Relaxed structures: Fm-3m RbF(100) on P4/nmm CaHI(001)

1 cell of RbF(100) on 1 of CaHI(001), with [01-1] along [100]; the film is strained by +1.5% and +1.5% in the plane and −0.4% along its normal. The learned potential PET-MAD placed the film on the substrate, for up to three pairs of terminations. DFT then relaxed up to 6 Å on each side of the interface, with the rest of the substrate held and the rest of the film rigid, and the same atoms of each slab alone.

The interface (6 Ca, 7 F, 6 H, 6 I and 7 Rb atoms), relaxed in r2SCAN+rVV10:
32
Lattice="4.0116 0 0 0 4.0116 0 0 0 57.6" pbc="T T F"
I 2.009 4.011 7.183
Ca 0.002 2.004 8.776
H 0.002 0 9.989
H 2.004 2.005 9.989
Ca 2.006 0 11.2
I 0 2.006 12.772
I 2.006 0 15.957
Ca 0 2.006 17.529
H 0 0 18.744
H 2.006 2.006 18.744
Ca 2.006 0 19.958
I 0 2.006 21.53
I 2.006 0 24.715
Ca 4.011 2.005 26.29
H 2.006 2.004 27.494
H 4.01 4.01 27.496
Ca 2.004 4.008 28.711
I 4.011 1.999 30.295
F 2.244 1.918 33.717
Rb 0.239 3.921 33.714
Rb 2.249 1.899 36.479
F 0.244 3.903 36.455
F 2.266 1.899 39.262
Rb 0.26 3.905 39.262
Rb 2.266 1.899 42.046
F 0.26 3.905 42.046
F 2.266 1.899 44.83
Rb 0.26 3.905 44.83
Rb 2.276 1.908 47.612
F 0.259 3.908 47.641
F 2.266 1.898 50.351
Rb 0.261 3.905 50.401

The strained slab of Fm-3m RbF(100) alone (7 F and 7 Rb atoms), relaxed in r2SCAN+rVV10:
14
Lattice="4.0116 0 0 0 4.0116 0 0 0 30.24" pbc="T T F"
F 2.272 1.897 6.815
Rb 0.266 3.902 6.763
F 0.265 3.904 9.529
Rb 2.272 1.896 9.559
F 2.273 1.895 12.338
Rb 0.267 3.901 12.338
Rb 2.273 1.895 15.122
F 0.267 3.901 15.122
F 2.273 1.895 17.906
Rb 0.267 3.901 17.906
Rb 2.283 1.904 20.688
F 0.265 3.905 20.717
F 2.272 1.895 23.427
Rb 0.267 3.902 23.477
